Relaxed point defects in Cu2SiBeTe4 (I-4)

Each is one defect in a periodic cell, named by the atoms that it adds and removes. Nearby atoms may have rearranged, and its site needn't be the most stable one. Unless it was free, the lattice is the bulk crystal's, which may come from another functional.

Cu in place of one Be atom (Be11Cu25Si12Te48, charge -1), relaxed in r2SCAN:
96
Lattice="-8.8386 -8.8386 -5.7698 8.8386 -8.8386 -5.7698 5.8924 -5.8924 11.5397" pbc="T T T"
Cu -0.003 -14.722 -8.651
Te 1.496 -16.251 -7.255
Te 4.41 -13.199 -7.286
Te -1.493 -13.192 -7.246
Cu 2.963 -14.717 -5.797
Si -5.878 -11.784 -5.77
Si 0.059 -11.775 -5.778
Si 5.899 -11.782 -5.769
Cu -2.926 -8.846 -5.772
Cu 2.951 -8.834 -5.766
Te -1.464 -16.205 -4.319
Te 4.464 -16.151 -4.279
Te 1.476 -13.254 -4.326
Te 7.322 -13.305 -4.285
Te -7.303 -10.269 -4.28
Te -1.41 -10.29 -4.281
Te 4.486 -10.259 -4.277
Te -4.462 -7.409 -4.282
Te 1.423 -7.402 -4.272
Te 7.329 -7.396 -4.279
Cu 2.975 -17.685 -2.885
Cu 0.012 -14.733 -2.891
Be 5.886 -14.719 -2.879
Cu -2.966 -11.771 -2.872
Cu 2.955 -11.774 -2.898
Cu 8.854 -11.794 -2.905
Be 0.002 -8.851 -2.886
Be -5.902 -8.82 -2.874
Be 5.907 -8.832 -2.887
Cu -2.927 -5.903 -2.899
Cu 2.933 -5.885 -2.878
Te 4.474 -19.205 -1.483
Te 1.482 -16.203 -1.453
Te 7.332 -16.138 -1.483
Te -1.475 -13.263 -1.456
Te 4.444 -13.312 -1.484
Te 1.436 -10.272 -1.485
Te 7.332 -10.286 -1.525
Te -4.473 -10.24 -1.481
Te -1.428 -7.421 -1.492
Te 4.446 -7.418 -1.505
Te 1.432 -4.353 -1.49
Si 2.952 -20.616 0.007
Cu 0.019 -17.684 0.02
Cu 5.905 -17.678 0.002
Si 2.951 -14.778 -0.002
Si -2.951 -14.677 0.006
Si 8.843 -14.714 0.002
Cu -0.024 -11.77 0.019
Cu 5.889 -11.778 -0.01
Cu 11.767 -11.771 0.014
Si -2.953 -8.828 0.006
Si 2.948 -8.845 -0.004
Si 8.794 -8.839 -0.01
Cu 0.012 -5.898 -0.005
Cu 5.891 -5.894 -0.015
Te 1.537 -19.119 1.521
Te 7.426 -19.112 1.497
Te 4.4 -16.238 1.516
Te 10.272 -16.234 1.485
Te -4.395 -13.208 1.524
Te 1.529 -13.234 1.478
Te 7.424 -13.195 1.491
Te 4.36 -10.359 1.497
Te -1.534 -10.331 1.514
Te 10.253 -10.324 1.491
Te 1.532 -7.327 1.499
Te 4.382 -4.455 1.491
Be 2.973 -17.675 2.896
Be 8.85 -17.663 2.883
Cu 0.013 -14.738 2.873
Cu 5.901 -14.71 2.878
Cu 11.763 -14.719 2.902
Be -2.944 -11.789 2.897
Be 2.934 -11.796 2.875
Be 8.845 -11.758 2.886
Cu -0.003 -8.83 2.892
Cu 5.884 -8.842 2.877
Be 2.963 -5.89 2.89
Te 1.521 -16.253 4.275
Te 7.42 -16.217 4.252
Te -1.492 -13.211 4.276
Te 4.385 -13.198 4.274
Te 10.266 -13.185 4.293
Te 1.516 -10.357 4.277
Te 7.408 -10.342 4.282
Te 4.399 -7.299 4.287
Te 1.52 -4.462 4.275
Cu -2.937 -14.73 5.765
Si 0.007 -11.782 5.769
Si 5.906 -11.781 5.76
Cu 2.964 -8.837 5.762
Te 4.484 -10.274 7.259
Te 7.31 -7.388 7.254
Be 5.897 -8.818 8.649
Te 4.454 -7.404 10.047

One Cu vacancy (Be12Cu23Si12Te48, charge -1), relaxed in r2SCAN:
95
Lattice="-8.8386 -8.8386 -5.7698 8.8386 -8.8386 -5.7698 5.8924 -5.8924 11.5397" pbc="T T T"
Cu -0.039 -17.628 -11.501
Te -1.491 -16.145 -9.976
Te 1.406 -16.226 -7.337
Te -1.41 -13.233 -7.338
Te 4.361 -13.205 -7.251
Si 0.04 -17.673 -5.795
Cu 2.885 -14.782 -5.814
Cu -2.888 -14.682 -5.82
Si -5.891 -11.774 -5.764
Si -0.041 -11.79 -5.796
Si 5.883 -11.789 -5.772
Cu -2.958 -8.832 -5.763
Cu 2.95 -8.842 -5.767
Te -1.411 -16.173 -4.296
Te 4.453 -16.165 -4.291
Te 1.413 -13.285 -4.295
Te 7.311 -13.299 -4.272
Te -7.316 -10.264 -4.276
Te -1.426 -10.265 -4.271
Te 4.479 -10.273 -4.268
Te -4.48 -7.398 -4.28
Te 1.426 -7.401 -4.272
Cu 2.951 -17.684 -2.886
Be 0.002 -14.728 -2.902
Be 5.884 -14.742 -2.882
Cu -2.954 -11.78 -2.885
Cu 2.942 -11.786 -2.894
Cu 8.843 -11.785 -2.889
Be -0.004 -8.834 -2.88
Be 5.93 -8.816 -2.915
Cu -2.967 -5.885 -2.878
Cu 2.951 -5.889 -2.886
Be -5.918 -8.805 -2.85
Te 4.45 -19.198 -1.47
Te 1.432 -16.153 -1.499
Te 7.317 -16.167 -1.474
Te -1.436 -13.306 -1.497
Te 4.451 -13.309 -1.491
Te -4.463 -10.255 -1.493
Te 1.437 -10.26 -1.49
Te 7.333 -10.261 -1.489
Te -1.445 -7.411 -1.488
Te 4.473 -7.409 -1.493
Te 1.438 -4.365 -1.486
Cu 0.001 -17.676 0
Si -2.947 -14.727 -0.003
Si 2.945 -14.741 0.002
Si 8.843 -14.741 -0.004
Cu -5.889 -11.784 0
Cu -0.003 -11.783 0
Cu 5.903 -11.787 -0.006
Si -2.956 -8.841 0
Si 2.956 -8.832 -0.009
Cu -0.002 -5.892 0.002
Cu 5.93 -17.716 0.059
Te 1.528 -19.111 1.488
Te 4.363 -16.248 1.5
Te 10.26 -16.246 1.495
Te -4.368 -13.219 1.498
Te 1.521 -13.222 1.495
Te 7.418 -13.228 1.49
Te 4.372 -10.354 1.487
Te 10.261 -10.358 1.5
Te -1.532 -10.35 1.496
Te 1.528 -7.33 1.494
Te 4.387 -4.459 1.474
Te 7.385 -19.201 1.573
Be 2.963 -17.704 2.925
Be 8.806 -17.692 2.858
Cu -0.018 -14.718 2.897
Cu 5.888 -14.732 2.887
Cu 11.781 -14.73 2.887
Be -2.952 -11.779 2.907
Be 2.946 -11.781 2.887
Be 8.84 -11.792 2.887
Cu -0.01 -8.834 2.887
Cu 5.907 -8.843 2.87
Be 2.962 -5.89 2.876
Te 1.508 -16.252 4.275
Te 7.4 -16.251 4.289
Te -1.508 -13.19 4.299
Te 4.381 -13.204 4.283
Te 10.269 -13.209 4.28
Te 1.512 -10.356 4.273
Te 7.404 -10.364 4.279
Te 4.391 -7.32 4.274
Te 1.516 -4.473 4.274
Si 5.891 -11.782 5.775
Si 11.797 -11.822 5.793
Si -0.015 -11.738 5.799
Cu 2.949 -8.839 5.769
Te 4.468 -10.272 7.275
Te 7.315 -7.397 7.262
Be 5.891 -8.826 8.669
Te 4.456 -7.402 10.067
